Relaxed structures from a DFT study of C at the asymmetric 35.4° grain boundary (1 -4 1)/(-11 -4 5) (Σ27) in bcc Mo

They can include metastable forms and reference structures, such as a clean host or a free molecule. Learned potentials proposed many of the starting structures, and made any amorphous part.

A form of the boundary (C8Mo248), relaxed in r2SCAN:
256
Lattice="10.4499 0 0.0043 0.475 12.0915 0.0006 -3.9898 1.7167 31.3457" pbc="T T T"
Mo 3.083 3.482 0.329
Mo 8.307 3.482 0.329
Mo 4.988 7.494 0.393
Mo 10.213 7.494 0.393
Mo 1.664 11.529 0.382
Mo 6.889 11.529 0.382
Mo 0.235 2.36 1.073
Mo 5.46 2.36 1.073
Mo 2.135 6.382 1.137
Mo 7.36 6.382 1.137
Mo 4.038 10.397 1.152
Mo 9.263 10.397 1.152
Mo 2.61 1.237 1.814
Mo 7.835 1.237 1.814
Mo 4.503 5.27 1.848
Mo 9.727 5.27 1.848
Mo 1.183 9.28 1.904
Mo 6.408 9.28 1.904
Mo 1.66 4.162 2.571
Mo 6.885 4.162 2.571
Mo 0.242 12.195 2.583
Mo 5.467 12.195 2.583
Mo 3.559 8.162 2.664
Mo 8.784 8.162 2.664
Mo 4.028 3.047 3.283
Mo 9.253 3.047 3.283
Mo 2.615 11.061 3.346
Mo 7.84 11.061 3.346
Mo 0.699 7.067 3.386
Mo 5.924 7.067 3.386
Mo 1.216 1.899 3.981
Mo 6.441 1.899 3.981
Mo 3.063 5.956 4.128
Mo 8.287 5.956 4.128
Mo 10.22 9.95 4.134
Mo 4.995 9.95 4.134
Mo 3.581 0.781 4.725
Mo 8.806 0.781 4.725
Mo 0.177 4.855 4.782
Mo 5.402 4.855 4.782
Mo 2.125 8.832 4.912
Mo 7.35 8.832 4.912
Mo 1.227 11.755 5.538
Mo 6.452 11.755 5.538
Mo 2.545 3.806 5.552
Mo 7.77 3.806 5.552
Mo 4.484 7.696 5.696
Mo 9.709 7.696 5.696
Mo -0.207 2.632 6.113
Mo 5.018 2.632 6.113
Mo 3.54 10.611 6.313
Mo 8.765 10.611 6.313
Mo 1.513 6.458 6.393
Mo 6.738 6.458 6.393
Mo 2.292 1.636 6.902
Mo 7.517 1.636 6.902
C 0.844 4.5 7.018
C 6.069 4.5 7.018
Mo 0.761 9.538 7.197
Mo 5.986 9.538 7.196
Mo 4.135 5.261 7.419
Mo 9.36 5.261 7.419
C 3.514 3.264 7.533
C 8.739 3.265 7.533
Mo -0.142 12.307 7.607
Mo 5.083 12.307 7.607
Mo 2.943 7.929 7.812
Mo 8.168 7.929 7.812
Mo 0.267 2.839 8.567
Mo 5.493 2.839 8.567
Mo 2.202 12.224 8.744
Mo 7.427 12.223 8.744
Mo 0.041 7.69 8.964
Mo 5.266 7.69 8.964
Mo 3.738 10.112 9.028
Mo 8.963 10.112 9.028
Mo 1.419 5.387 9.096
Mo 6.644 5.387 9.096
Mo 2.827 3.113 9.526
Mo 8.052 3.113 9.527
Mo -1.084 0.824 10.025
Mo 4.141 0.824 10.025
Mo 0.854 10.554 10.143
Mo 6.079 10.554 10.143
Mo 3.76 5.967 10.399
Mo 8.985 5.967 10.399
Mo 2.309 8.249 10.365
Mo 7.534 8.249 10.365
Mo -0.072 3.696 10.911
Mo 5.152 3.696 10.911
Mo 1.308 1.347 11.149
Mo 6.533 1.347 11.149
Mo 3.216 11.094 11.434
Mo 8.441 11.094 11.434
Mo -0.543 8.764 11.59
Mo 4.682 8.764 11.59
Mo 0.886 6.484 11.761
Mo 6.111 6.484 11.761
Mo 2.298 4.215 12.038
Mo 7.523 4.215 12.038
Mo 3.69 1.886 12.365
Mo 8.915 1.886 12.365
Mo 0.373 11.617 12.624
Mo 5.598 11.617 12.624
Mo 1.817 9.304 12.838
Mo 7.042 9.304 12.838
Mo 3.253 7.003 13.035
Mo 8.478 7.003 13.035
Mo -0.56 4.731 13.281
Mo 4.665 4.731 13.281
Mo 0.857 2.395 13.574
Mo 6.082 2.395 13.574
Mo 2.753 12.161 13.844
Mo 7.978 12.161 13.844
Mo -1.031 9.825 14.092
Mo 4.194 9.825 14.092
Mo 0.394 7.527 14.309
Mo 5.619 7.527 14.309
Mo 1.81 5.236 14.524
Mo 7.035 5.236 14.524
Mo 3.231 2.935 14.79
Mo 8.456 2.935 14.79
Mo -0.094 12.689 15.06
Mo 5.131 12.689 15.06
Mo 1.343 10.356 15.327
Mo 6.568 10.356 15.327
Mo 2.763 8.047 15.559
Mo 7.988 8.047 15.559
Mo -1.04 5.763 15.788
Mo 4.185 5.763 15.788
Mo 0.38 3.453 16.02
Mo 5.605 3.453 16.02
Mo 1.817 1.121 16.287
Mo 7.042 1.121 16.287
Mo -1.508 10.874 16.558
Mo 3.717 10.874 16.558
Mo -0.087 8.574 16.823
Mo 5.138 8.574 16.823
Mo 1.329 6.282 17.039
Mo 6.553 6.282 17.039
Mo 2.754 3.984 17.255
Mo 7.979 3.984 17.255
Mo -1.03 1.649 17.503
Mo 4.195 1.649 17.503
Mo 0.866 11.415 17.773
Mo 6.091 11.415 17.773
Mo 2.283 9.078 18.066
Mo 7.508 9.078 18.066
Mo -1.53 6.806 18.313
Mo 3.695 6.806 18.313
Mo -0.094 4.506 18.509
Mo 5.131 4.506 18.509
Mo 1.35 2.192 18.724
Mo 6.575 2.192 18.724
Mo -1.967 11.923 18.983
Mo 3.258 11.923 18.983
Mo -0.575 9.594 19.31
Mo 4.65 9.594 19.31
Mo 0.837 7.326 19.586
Mo 6.062 7.326 19.586
Mo 2.266 5.045 19.758
Mo 7.491 5.045 19.758
Mo -1.493 2.715 19.913
Mo 3.732 2.715 19.913
Mo 0.415 12.463 20.199
Mo 5.64 12.463 20.199
Mo 1.795 10.113 20.436
Mo 7.02 10.113 20.436
Mo -2.037 7.843 20.948
Mo 3.188 7.843 20.948
Mo -0.586 5.56 20.982
Mo 4.639 5.56 20.983
Mo 0.869 3.256 21.204
Mo 6.094 3.256 21.204
Mo 2.807 12.985 21.322
Mo 8.032 12.985 21.322
Mo -1.104 10.696 21.821
Mo 4.121 10.696 21.821
Mo -2.015 3.697 22.319
Mo 3.21 3.697 22.319
Mo 0.304 8.423 22.251
Mo 5.529 8.423 22.251
Mo 1.682 6.119 22.383
Mo 6.907 6.119 22.383
Mo -0.479 1.586 22.603
Mo 4.746 1.586 22.603
Mo 1.455 10.97 22.78
Mo 6.68 10.97 22.78
Mo -1.22 5.88 23.535
Mo 4.005 5.881 23.535
Mo 1.865 1.502 23.741
Mo 7.09 1.503 23.741
C -1.791 10.545 23.814
C 3.434 10.545 23.814
Mo -2.412 8.548 23.929
Mo 2.813 8.549 23.928
Mo 0.962 4.271 24.151
Mo 6.186 4.271 24.15
C 0.879 9.31 24.329
C 6.104 9.31 24.329
Mo -0.569 12.174 24.445
Mo 4.656 12.174 24.446
Mo -1.817 3.198 25.035
Mo 3.408 3.198 25.035
Mo 0.21 7.352 24.954
Mo 5.435 7.352 24.954
Mo 1.93 11.177 25.235
Mo 7.155 11.177 25.235
Mo -2.761 6.114 25.651
Mo 2.464 6.114 25.651
Mo 0.496 2.054 25.809
Mo 5.721 2.054 25.809
Mo -0.822 10.004 25.795
Mo 4.403 10.004 25.795
Mo -0.402 4.978 26.436
Mo 4.823 4.978 26.436
Mo 1.546 8.954 26.565
Mo 6.771 8.954 26.565
Mo -1.858 13.028 26.622
Mo 3.367 13.028 26.622
Mo -3.272 3.859 27.213
Mo 1.953 3.859 27.213
Mo -1.34 7.853 27.219
Mo 3.885 7.853 27.219
Mo 0.507 11.91 27.367
Mo 5.732 11.91 27.367
Mo -0.892 2.748 28.001
Mo 4.333 2.748 28.001
Mo 1.024 6.743 27.962
Mo 6.249 6.743 27.962
Mo -2.305 10.763 28.064
Mo 2.92 10.762 28.064
Mo -1.836 5.647 28.684
Mo 3.389 5.647 28.684
Mo 1.481 1.614 28.764
Mo 6.705 1.614 28.764
Mo 0.063 9.648 28.776
Mo 5.288 9.648 28.776
Mo 0.54 4.53 29.443
Mo 5.765 4.53 29.443
Mo -2.779 8.54 29.5
Mo 2.445 8.54 29.5
Mo -0.887 12.572 29.533
Mo 4.338 12.572 29.533
Mo -2.315 3.412 30.196
Mo 2.909 3.412 30.196
Mo -0.412 7.427 30.21
Mo 4.813 7.427 30.21
Mo 1.488 11.45 30.274
Mo 6.713 11.45 30.274
Mo 0.059 2.28 30.966
Mo 5.284 2.28 30.966
Mo -3.265 6.315 30.954
Mo 1.96 6.315 30.954
Mo -1.36 10.327 31.019
Mo 3.865 10.327 31.019

A form of the boundary (C8Mo248), relaxed in r2SCAN:
256
Lattice="10.4499 0 -0.0005 0.475 12.0915 0.0031 -4.0516 1.8373 31.4053" pbc="T T T"
Mo 3.089 3.479 0.326
Mo 8.306 3.483 0.322
Mo 4.985 7.495 0.395
Mo 10.215 7.496 0.398
Mo 1.663 11.527 0.381
Mo 6.887 11.531 0.383
Mo 0.237 2.359 1.066
Mo 5.464 2.361 1.075
Mo 2.135 6.381 1.135
Mo 7.362 6.385 1.133
Mo 4.039 10.398 1.156
Mo 9.262 10.398 1.153
Mo 2.609 1.235 1.817
Mo 7.838 1.24 1.821
Mo 4.504 5.272 1.849
Mo 9.727 5.268 1.843
Mo 1.187 9.277 1.907
Mo 6.41 9.284 1.903
Mo 1.655 4.154 2.551
Mo 6.884 4.163 2.574
Mo 0.239 12.195 2.587
Mo 5.468 12.203 2.578
Mo 3.56 8.157 2.675
Mo 8.783 8.168 2.657
Mo 4.026 3.045 3.284
Mo 9.252 3.048 3.282
Mo 2.613 11.059 3.348
Mo 7.838 11.071 3.35
Mo 0.694 7.054 3.378
Mo 5.933 7.074 3.378
Mo 1.208 1.892 3.975
Mo 6.442 1.918 3.996
Mo 3.076 5.954 4.113
Mo 8.289 5.959 4.121
Mo 10.217 9.95 4.136
Mo 4.999 9.956 4.133
Mo 3.577 0.774 4.736
Mo 8.81 0.797 4.739
Mo 0.196 4.822 4.794
Mo 5.415 4.868 4.784
Mo 2.085 8.794 4.915
Mo 7.348 8.84 4.932
Mo 2.579 3.784 5.465
Mo 1.22 11.735 5.539
Mo 6.453 11.794 5.535
Mo 7.792 3.834 5.573
Mo 4.485 7.749 5.722
Mo 9.677 7.676 5.68
Mo -0.221 2.574 6.114
Mo 5.014 2.655 6.126
Mo 3.542 10.575 6.295
Mo 8.759 10.624 6.295
Mo 1.435 6.386 6.361
Mo 6.724 6.449 6.39
Mo 2.249 1.665 6.883
Mo 7.512 1.692 6.935
C 6.042 4.523 7.03
Mo 0.709 9.549 7.212
Mo 4.04 5.279 7.391
C 4.371 8.96 7.426
C 3.427 3.306 7.511
C 8.791 3.328 7.538
Mo 9.491 5.278 7.55
Mo 6.275 9.75 7.471
Mo -0.156 12.266 7.628
Mo 5.089 12.358 7.621
Mo 8.196 7.836 7.829
Mo 2.733 7.748 7.938
Mo 0.217 2.804 8.604
Mo 5.449 2.886 8.579
Mo 2.195 12.262 8.778
Mo 7.412 12.304 8.791
Mo 5.223 7.722 9.027
Mo 3.708 10.157 9.039
Mo 6.606 5.449 9.091
Mo -0.026 7.788 9.065
Mo 8.922 10.171 9.057
Mo 1.351 5.494 9.205
Mo 2.745 3.193 9.512
Mo 8.008 3.17 9.528
Mo -1.104 0.883 10.035
Mo 4.105 0.885 10.037
Mo 0.824 10.619 10.181
Mo 6.036 10.629 10.185
Mo 2.27 8.334 10.42
Mo 7.485 8.322 10.356
Mo 3.714 6.01 10.458
Mo 8.92 6.032 10.464
Mo -0.118 3.759 10.903
Mo 5.107 3.759 10.92
Mo 1.277 1.404 11.18
Mo 6.499 1.408 11.178
Mo 3.178 11.164 11.481
Mo 8.411 11.162 11.459
Mo -0.585 8.834 11.631
Mo 4.642 8.83 11.613
Mo 0.846 6.543 11.795
Mo 6.066 6.546 11.788
Mo 2.258 4.268 12.069
Mo 7.477 4.279 12.054
Mo 3.65 1.953 12.384
Mo 8.879 1.95 12.379
Mo 0.332 11.684 12.657
Mo 5.562 11.686 12.655
Mo 1.779 9.368 12.878
Mo 7.002 9.368 12.863
Mo 3.216 7.062 13.068
Mo 8.437 7.07 13.059
Mo -0.6 4.791 13.307
Mo 4.627 4.79 13.311
Mo 0.816 2.46 13.599
Mo 6.046 2.464 13.597
Mo 2.716 12.226 13.877
Mo 7.94 12.226 13.877
Mo -1.072 9.892 14.124
Mo 4.157 9.888 14.13
Mo 0.354 7.59 14.343
Mo 5.583 7.592 14.334
Mo 1.77 5.3 14.551
Mo 6.999 5.301 14.551
Mo 3.193 2.996 14.816
Mo 8.417 2.998 14.813
Mo -0.132 12.755 15.09
Mo 5.093 12.752 15.086
Mo 1.303 10.422 15.359
Mo 6.529 10.42 15.358
Mo 2.724 8.111 15.593
Mo 7.95 8.112 15.59
Mo -1.078 5.825 15.815
Mo 4.148 5.826 15.811
Mo 0.343 3.517 16.047
Mo 5.569 3.515 16.045
Mo 1.779 1.185 16.319
Mo 7.004 1.182 16.315
Mo -1.545 10.939 16.591
Mo 3.679 10.941 16.589
Mo -0.127 8.636 16.854
Mo 5.101 8.637 16.854
Mo 1.289 6.345 17.07
Mo 6.518 6.347 17.062
Mo 2.714 4.049 17.275
Mo 7.944 4.045 17.281
Mo -1.068 1.711 17.528
Mo 4.156 1.711 17.527
Mo 0.826 11.473 17.808
Mo 6.056 11.477 17.806
Mo 2.245 9.147 18.094
Mo 7.472 9.146 18.098
Mo -1.565 6.867 18.346
Mo 3.656 6.875 18.337
Mo -0.13 4.569 18.541
Mo 5.092 4.569 18.527
Mo 1.31 2.251 18.749
Mo 6.54 2.253 18.748
Mo -2.007 11.987 19.026
Mo 3.221 11.984 19.021
Mo 4.614 9.669 19.336
Mo -0.605 9.658 19.35
Mo 0.806 7.391 19.617
Mo 6.026 7.394 19.609
Mo 2.23 5.107 19.792
Mo 7.456 5.103 19.773
Mo -1.54 2.775 19.945
Mo 3.694 2.773 19.923
Mo 0.373 12.529 20.227
Mo 5.594 12.533 20.225
Mo 1.765 10.178 20.484
Mo 6.99 10.178 20.501
Mo -2.048 7.905 20.941
Mo 3.157 7.927 20.947
Mo -0.613 5.615 21.048
Mo 4.602 5.603 20.984
Mo 0.836 3.308 21.22
Mo 6.048 3.318 21.224
Mo 2.767 13.052 21.368
Mo 7.976 13.054 21.369
Mo 4.127 10.744 21.892
Mo -1.136 10.767 21.877
Mo 5.521 8.443 22.199
Mo -2.051 3.766 22.347
Mo 6.898 6.149 22.34
Mo 0.266 8.488 22.314
Mo 3.164 3.78 22.365
Mo 1.649 6.215 22.378
Mo -0.54 1.633 22.614
Mo 4.676 1.675 22.626
Mo 1.423 11.051 22.825
Mo 6.655 11.133 22.801
Mo 4.139 6.189 23.467
Mo -1.324 6.101 23.576
Mo 1.783 1.579 23.783
Mo 7.028 1.671 23.776
Mo 0.596 4.187 23.934
Mo -2.619 8.659 23.855
C -1.919 10.609 23.867
C 3.445 10.631 23.893
C 2.501 4.977 23.979
Mo 2.832 8.658 24.013
Mo 6.163 4.388 24.192
C 0.83 9.414 24.374
Mo -0.64 12.245 24.47
Mo 4.623 12.272 24.522
Mo 0.148 7.488 25.015
Mo 5.437 7.551 25.044
Mo -1.888 3.313 25.11
Mo 3.33 3.362 25.11
Mo 1.857 11.282 25.278
Mo 7.093 11.363 25.29
Mo 2.387 6.188 25.683
Mo -2.805 6.261 25.725
Mo -0.92 10.103 25.832
Mo 0.419 2.143 25.869
Mo 5.652 2.202 25.866
Mo 4.292 10.153 25.939
Mo -0.476 5.097 26.473
Mo 4.787 5.143 26.489
Mo 1.456 9.069 26.621
Mo 6.676 9.115 26.61
Mo -1.938 13.14 26.666
Mo 3.295 13.163 26.669
Mo -3.345 3.987 27.269
Mo 1.873 3.981 27.272
Mo -1.417 7.978 27.284
Mo 3.796 7.983 27.291
Mo 0.43 12.019 27.409
Mo 5.663 12.045 27.43
Mo 0.939 6.863 28.026
Mo 6.178 6.883 28.027
Mo -0.966 2.866 28.055
Mo 4.259 2.878 28.057
Mo -2.38 10.889 28.123
Mo 2.845 10.892 28.121
Mo -1.911 5.769 28.747
Mo 3.312 5.78 28.73
Mo 1.403 1.734 28.826
Mo 6.633 1.742 28.817
Mo -0.013 9.774 28.83
Mo 5.217 9.783 28.853
Mo 0.462 4.653 29.502
Mo 5.685 4.66 29.497
Mo -2.855 8.669 29.561
Mo 2.367 8.665 29.556
Mo -0.966 12.697 29.584
Mo 4.263 12.702 29.588
Mo 2.833 3.539 30.249
Mo -2.39 3.539 30.252
Mo -0.49 7.552 30.271
Mo 4.736 7.556 30.27
Mo 1.408 11.576 30.329
Mo 6.634 11.578 30.339
Mo -0.015 2.406 31.022
Mo 5.209 2.41 31.023
Mo -3.343 6.441 31.006
Mo 1.887 6.442 31.01
Mo -1.434 10.454 31.082
Mo 3.783 10.458 31.078

A form of the boundary (C8Mo250), relaxed in r2SCAN:
258
Lattice="10.4499 0 -0.0058 0.475 12.0915 0.0036 -4.0697 1.8623 31.5946" pbc="T T T"
Mo 3.086 3.476 0.312
Mo 8.306 3.48 0.329
Mo 4.987 7.495 0.392
Mo 10.213 7.499 0.4
Mo 1.662 11.526 0.379
Mo 6.887 11.534 0.387
Mo 0.235 2.355 1.072
Mo 5.467 2.357 1.08
Mo 2.138 6.383 1.128
Mo 7.363 6.385 1.141
Mo 4.037 10.395 1.162
Mo 9.263 10.401 1.159
Mo 2.61 1.225 1.811
Mo 7.837 1.24 1.827
Mo 4.513 5.273 1.836
Mo 9.726 5.27 1.839
Mo 1.178 9.28 1.904
Mo 6.411 9.284 1.907
Mo 1.648 4.154 2.534
Mo 6.894 4.164 2.581
Mo 0.234 12.193 2.595
Mo 5.471 12.191 2.584
Mo 3.565 8.168 2.669
Mo 8.776 8.167 2.671
Mo 4.055 3.028 3.246
Mo 9.25 3.044 3.296
Mo 0.685 7.062 3.355
Mo 5.927 7.077 3.385
Mo 2.607 11.058 3.359
Mo 7.835 11.071 3.367
Mo 1.203 1.886 3.979
Mo 6.442 1.913 4.016
Mo 3.082 5.962 4.084
Mo 8.293 5.953 4.136
Mo 10.204 9.95 4.142
Mo 4.997 9.954 4.152
Mo 3.578 0.763 4.739
Mo 8.8 0.789 4.761
Mo 0.186 4.844 4.774
Mo 5.425 4.874 4.794
Mo 2.081 8.817 4.914
Mo 7.333 8.836 4.95
Mo 2.668 3.715 5.323
Mo 7.779 3.819 5.594
Mo 1.206 11.74 5.562
Mo 6.432 11.79 5.559
Mo 9.657 7.683 5.688
Mo 4.477 7.763 5.755
Mo -0.251 2.592 6.127
Mo 5.011 2.659 6.161
Mo 1.525 6.548 6.254
Mo 3.536 10.58 6.326
Mo 8.738 10.611 6.324
Mo 6.72 6.461 6.413
Mo 2.262 1.617 6.9
Mo 7.5 1.656 6.978
C 6.037 4.526 7.05
Mo 0.661 9.52 7.226
Mo 1.451 4.312 7.424
Mo 4.097 5.34 7.453
C 4.355 8.97 7.472
Mo 6.262 9.758 7.519
C 3.413 3.342 7.564
C 8.727 3.289 7.588
Mo 9.353 5.256 7.587
Mo -0.175 12.227 7.666
Mo 5.08 12.365 7.659
Mo 8.192 7.841 7.876
Mo 2.718 7.808 8.016
Mo 5.395 2.922 8.631
Mo 0.082 2.62 8.746
Mo 2.189 12.267 8.832
Mo 7.399 12.311 8.869
Mo 5.213 7.735 9.088
Mo 3.709 10.171 9.104
Mo 8.908 10.169 9.111
Mo 6.586 5.472 9.167
Mo -0.06 7.827 9.177
Mo 1.31 5.599 9.536
Mo 7.946 3.202 9.601
Mo 2.747 3.143 9.658
Mo -1.144 0.857 10.128
Mo 4.094 0.886 10.104
Mo 0.811 10.637 10.256
Mo 6.023 10.64 10.257
Mo 7.465 8.336 10.427
Mo 8.888 6.053 10.542
Mo 2.264 8.372 10.523
Mo 3.718 6.036 10.584
Mo -0.157 3.765 11.007
Mo 5.088 3.763 11.002
Mo 1.268 1.404 11.276
Mo 6.476 1.426 11.252
Mo 8.395 11.174 11.541
Mo 3.167 11.184 11.56
Mo -0.608 8.853 11.718
Mo 4.631 8.851 11.699
Mo 0.823 6.575 11.934
Mo 6.056 6.561 11.874
Mo 7.461 4.291 12.145
Mo 2.245 4.272 12.188
Mo 3.637 1.958 12.478
Mo 8.859 1.961 12.471
Mo 0.317 11.694 12.749
Mo 5.548 11.7 12.738
Mo 1.766 9.391 12.97
Mo 6.984 9.384 12.951
Mo 3.206 7.079 13.167
Mo 8.409 7.089 13.152
Mo -0.624 4.806 13.409
Mo 4.613 4.8 13.404
Mo 0.796 2.472 13.693
Mo 6.028 2.474 13.688
Mo 2.702 12.239 13.97
Mo 7.923 12.243 13.963
Mo -1.09 9.908 14.213
Mo 4.14 9.907 14.213
Mo 0.34 7.606 14.436
Mo 5.565 7.607 14.426
Mo 6.981 5.314 14.646
Mo 1.756 5.31 14.66
Mo 3.179 3.005 14.915
Mo 8.397 3.011 14.912
Mo -0.15 12.768 15.181
Mo 5.078 12.765 15.178
Mo 6.512 10.436 15.445
Mo 1.287 10.436 15.455
Mo 2.707 8.127 15.688
Mo 7.935 8.127 15.681
Mo -1.097 5.837 15.911
Mo 4.13 5.837 15.904
Mo 0.326 3.528 16.147
Mo 5.55 3.528 16.137
Mo 1.76 1.199 16.414
Mo 6.987 1.196 16.411
Mo -1.559 10.953 16.68
Mo 3.659 10.959 16.677
Mo -0.143 8.65 16.946
Mo 5.081 8.654 16.932
Mo 1.273 6.356 17.165
Mo 6.498 6.358 17.156
Mo 2.697 4.057 17.379
Mo 7.927 4.056 17.378
Mo -1.085 1.721 17.629
Mo 4.136 1.725 17.622
Mo 0.81 11.489 17.904
Mo 6.042 11.492 17.899
Mo 2.225 9.163 18.188
Mo 7.462 9.158 18.182
Mo -1.571 6.874 18.44
Mo 3.631 6.885 18.425
Mo -0.146 4.58 18.641
Mo 5.072 4.573 18.622
Mo 6.521 2.27 18.843
Mo 1.29 2.263 18.854
Mo -2.021 12.003 19.121
Mo 3.201 12.006 19.113
Mo -0.623 9.673 19.446
Mo 4.593 9.692 19.403
Mo 0.782 7.403 19.718
Mo 6.015 7.389 19.658
Mo 2.207 5.113 19.892
Mo 7.445 5.11 19.874
Mo 3.671 2.78 20.032
Mo -1.557 2.79 20.051
Mo 0.361 12.538 20.339
Mo 5.57 12.559 20.315
Mo 1.75 10.201 20.589
Mo 6.994 10.199 20.585
Mo -2.051 7.911 21.049
Mo 3.119 7.928 21.008
Mo 4.574 5.592 21.069
Mo -0.627 5.628 21.165
Mo 0.814 3.324 21.335
Mo 6.026 3.327 21.335
Mo 2.743 13.078 21.488
Mo 7.982 13.106 21.464
Mo 4.09 10.821 21.934
Mo -1.108 10.762 21.991
Mo 5.527 8.365 22.056
Mo 6.897 6.137 22.415
Mo 0.251 8.492 22.425
Mo -2.071 3.794 22.481
Mo 3.129 3.793 22.488
Mo 1.625 6.229 22.504
Mo -0.561 1.653 22.723
Mo 4.649 1.697 22.76
Mo 6.755 11.344 22.845
Mo 1.443 11.042 22.961
Mo 4.119 6.156 23.576
Mo -1.354 6.123 23.716
Mo 1.758 1.599 23.932
Mo 7.013 1.737 23.926
Mo -2.515 8.707 24.005
C 3.425 10.622 24.028
C -1.889 10.675 24.004
Mo 0.576 4.206 24.072
C 2.483 4.994 24.12
Mo 2.741 8.624 24.139
Mo 5.387 9.651 24.168
Mo 6.177 4.443 24.366
C 0.801 9.438 24.541
Mo -0.662 12.308 24.613
Mo 4.576 12.346 24.692
Mo 0.118 7.503 25.179
Mo -1.901 3.353 25.268
Mo 3.301 3.384 25.266
Mo 5.313 7.416 25.338
Mo 1.827 11.305 25.431
Mo 7.089 11.372 25.465
Mo 2.361 6.2 25.837
Mo -2.819 6.281 25.903
Mo 0.406 2.174 26.032
Mo 5.631 2.224 26.03
Mo -0.941 10.145 25.998
Mo 4.169 10.249 26.268
Mo -0.495 5.128 26.642
Mo 4.757 5.147 26.678
Mo 1.413 9.09 26.798
Mo 6.652 9.12 26.818
Mo -1.962 13.175 26.831
Mo 3.26 13.201 26.852
Mo -3.367 4.014 27.45
Mo 1.841 4.01 27.439
Mo -1.455 8.011 27.456
Mo 3.755 8.002 27.508
Mo 0.396 12.051 27.576
Mo 5.635 12.078 27.613
Mo -0.997 2.893 28.224
Mo 4.231 2.906 28.233
Mo 0.91 6.887 28.206
Mo 6.153 6.902 28.237
Mo -2.412 10.919 28.296
Mo 2.783 10.936 28.346
Mo -1.939 5.797 28.921
Mo 3.272 5.795 28.923
Mo 1.367 1.772 29.008
Mo 6.604 1.771 28.996
Mo -0.056 9.8 29.011
Mo 5.189 9.81 29.058
Mo 0.427 4.68 29.685
Mo 5.659 4.684 29.688
Mo -2.888 8.694 29.753
Mo 2.325 8.691 29.756
Mo -0.999 12.724 29.765
Mo 4.228 12.738 29.781
Mo -2.425 3.563 30.433
Mo 2.801 3.569 30.43
Mo -0.525 7.578 30.451
Mo 4.7 7.581 30.464
Mo 1.371 11.607 30.512
Mo 6.602 11.609 30.52
Mo -0.049 2.43 31.205
Mo 5.176 2.438 31.213
Mo -3.376 6.465 31.192
Mo 1.851 6.468 31.199
Mo -1.469 10.484 31.262
Mo 3.752 10.488 31.279
